Relaxed surfaces of Zr9N6Pb4 (R-3m)

Miller indices refer to the conventional cell with roughly a = 3.3 Å, c = 100.3 Å. A slab's termination, or an adsorbate's site, needn't be the most stable one. Unless it was free, the lattice is the bulk crystal's, which may come from another functional.

A (0001) slab (6 N, 4 Pb and 9 Zr atoms), relaxed in r2SCAN:
19
Lattice="3.272 0 0 -1.636 2.8336 0 0 0 46.0608" pbc="T T F"
Pb 0 0 7.5
Zr 0 1.889 10.183
N 1.636 0.945 11.471
Zr 0 0 12.771
N 0 1.889 14.07
Zr 1.636 0.945 15.401
Pb 0 0 17.903
Zr 1.636 0.945 20.409
N 0 1.889 21.745
Zr 0 0 23.03
N 1.636 0.945 24.316
Zr 0 1.889 25.652
Pb 0 0 28.158
Zr 0 1.889 30.66
N 1.636 0.945 31.991
Zr 0 0 33.29
N 0 1.889 34.59
Zr 1.636 0.945 35.878
Pb 0 0 38.561
